Relaxed surfaces of KBaBi (P63/mmc)

Miller indices refer to the conventional cell with roughly a = 6.1 Å, c = 7.6 Å. A slab's termination, or an adsorbate's site, needn't be the most stable one. Unless it was free, the lattice is the bulk crystal's, which may come from another functional.

A (0001) slab (8 Ba, 8 Bi and 8 K atoms), relaxed in r2SCAN:
24
Lattice="6.1257 0 0 0 10.61 0 0 0 30.9275" pbc="T T F"
K 0 0.172 7.816
Bi 3.063 8.95 9.702
Bi 0 3.448 9.895
Ba 0 6.99 9.853
Ba 3.063 1.846 10.16
K 3.063 5.367 11.37
K 0 10.556 11.655
Bi 0 7.088 13.521
Ba 0 3.537 13.559
Ba 3.063 8.839 13.585
Bi 3.063 1.742 13.687
K 3.063 5.274 15.396
K 0 0.031 15.532
Bi 0 3.563 17.241
Ba 0 7.077 17.342
Ba 3.063 1.768 17.368
Bi 3.063 8.827 17.407
K 3.063 5.359 19.273
K 0 10.548 19.558
Ba 0 3.459 20.768
Bi 3.063 1.857 21.033
Ba 3.063 8.925 21.075
Bi 0 6.965 21.225
K 3.063 5.133 23.111

A (0001) slab (4 Ba, 4 Bi and 4 K atoms), relaxed in r2SCAN with the first 6 atoms held:
12
Lattice="6.1257 0 0 -3.0629 5.305 0 0 0 29.0366" pbc="T T F"
K 0 0 11.682
Bi 3.063 1.768 13.573
Ba 0 3.537 13.573
K 0 0 15.464
Ba 3.063 1.768 17.355
Bi 0 3.537 17.355
K 0 0 7.622
Bi 0 3.537 9.453
Ba 3.063 1.768 10.053
K 0 0 19.518
Bi 3.063 1.768 20.86
Ba 0 3.537 21.145

A (10-10) slab (6 Ba, 6 Bi and 6 K atoms), relaxed in r2SCAN:
18
Lattice="6.1257 0 0 0 7.5638 0 0 0 31.7151" pbc="T T F"
K 0 5.473 7.583
Bi 3.063 5.46 9.464
Ba 3.063 1.678 9.655
Ba 0 5.458 11.328
Bi 0 1.677 11.462
K 3.063 3.575 13.229
K 3.063 7.344 13.23
Bi 0 5.459 14.937
Ba 0 1.678 14.987
Ba 3.063 5.46 16.728
Bi 3.063 1.677 16.778
K 0 3.562 18.485
K 0 7.357 18.486
Bi 3.063 5.459 20.253
Ba 3.063 1.676 20.387
Ba 0 5.46 22.06
Bi 0 1.678 22.251
K 3.063 1.691 24.132

A (11-24) slab (14 Ba, 14 Bi and 14 K atoms), relaxed in r2SCAN:
42
Lattice="10.61 0 0 0 14.3982 0 0 0 25.454" pbc="T T F"
K 5.722 4.652 7.484
K 4.888 11.851 7.484
K 9.39 2.64 7.551
K 1.22 9.839 7.551
Bi 6.537 0.755 7.989
Bi 4.073 7.954 7.989
Ba 3.225 1.255 8.37
Ba 7.385 8.454 8.37
Bi 8.838 5.574 9.486
Bi 1.772 12.773 9.486
Ba 1.741 5.917 9.697
Ba 8.869 13.117 9.697
Ba 7.036 2.918 11.027
Ba 3.574 10.117 11.027
K 5.374 6.425 11.141
K 5.236 13.624 11.141
Bi 3.44 3.134 11.212
Bi 7.17 10.333 11.212
Ba 1.623 0.374 12.727
Bi 8.731 0.374 12.727
K 0 3.973 12.727
Bi 1.879 7.573 12.727
Ba 8.987 7.573 12.727
K 0 11.173 12.727
Bi 7.17 4.813 14.242
Bi 3.44 12.012 14.242
K 5.236 1.522 14.313
K 5.374 8.721 14.313
Ba 3.574 5.029 14.427
Ba 7.036 12.228 14.427
Ba 8.869 2.029 15.757
Ba 1.741 9.229 15.757
Bi 1.772 2.373 15.968
Bi 8.838 9.572 15.968
Ba 7.385 6.692 17.084
Ba 3.225 13.891 17.084
Bi 4.073 7.192 17.465
Bi 6.537 14.391 17.465
K 1.22 5.307 17.903
K 9.39 12.506 17.903
K 4.888 3.295 17.97
K 5.722 10.494 17.97

A (11-23) slab (24 Ba, 24 Bi and 24 K atoms), relaxed in r2SCAN with the first 26 atoms held:
72
Lattice="13.0301 0 0 4.3906 19.3817 0 0 0 27.4794" pbc="T T F"
K 6.586 8.744 11.793
K 15.296 18.435 11.793
Bi 4.048 5.677 12.28
Ba 2.608 8.907 12.28
Bi 12.759 15.368 12.28
Ba 11.319 18.598 12.28
K 13.101 5.84 12.766
K 8.781 15.531 12.766
Ba 10.563 2.773 13.253
Bi 9.124 6.003 13.253
Ba 6.244 12.463 13.253
Bi 4.804 15.694 13.253
K 6.586 2.936 13.74
K 15.296 12.627 13.74
Ba 2.608 3.099 14.226
Bi 12.759 9.559 14.226
Ba 11.319 12.79 14.226
Bi 8.439 19.25 14.226
K 0.071 0.032 14.713
K 8.781 9.722 14.713
Bi 9.124 0.195 15.2
Ba 6.244 6.655 15.2
Bi 4.804 9.886 15.2
Ba 14.954 16.346 15.2
K 2.266 6.818 15.686
K 10.977 16.509 15.686
K 6.615 18.001 6.987
K 10.866 7.411 7.163
K 3.925 8.543 8.361
K 12.659 18.191 8.393
Bi 7.725 7.873 8.483
Bi 16.61 17.616 8.579
Ba 7.162 11.101 8.667
Ba 11.429 1.569 8.83
Bi 13.505 7.752 9.436
Bi 9.077 17.368 9.426
Ba 10.802 14.493 9.632
Ba 2.049 4.83 9.663
K 6.308 14.843 9.663
K 4.623 1.564 10.333
K 13.33 11.21 10.265
Bi 8.377 1.768 10.436
Ba 7.284 5.112 10.448
Bi 4.11 11.615 10.365
Ba 15.752 14.86 10.504
Ba 10.548 8.526 11.196
Bi 9.225 11.955 11.295
Ba 6.224 18.356 11.31
Bi 0.554 2.242 11.397
Bi 8.299 13.32 16.082
Bi 12.657 3.607 16.184
Ba 7.019 16.588 16.17
Ba 11.334 7.036 16.283
Ba 6.131 0.702 16.975
Ba 14.599 10.45 17.032
Bi 13.505 13.794 17.043
Bi 4.742 3.948 17.114
K 4.23 13.998 17.146
K 8.552 4.352 17.214
K 2.544 0.72 17.816
Ba 11.08 1.069 17.847
Ba 6.803 10.732 17.817
Bi 8.377 7.81 18.044
Bi 4.166 17.576 18.053
Ba 10.453 13.994 18.649
Ba 1.69 4.461 18.812
Bi 9.663 17.328 18.9
Bi 14.157 7.69 18.996
K 4.927 7.02 19.118
K 13.614 16.753 19.086
K 11.016 8.151 20.317
K 6.628 16.943 20.492
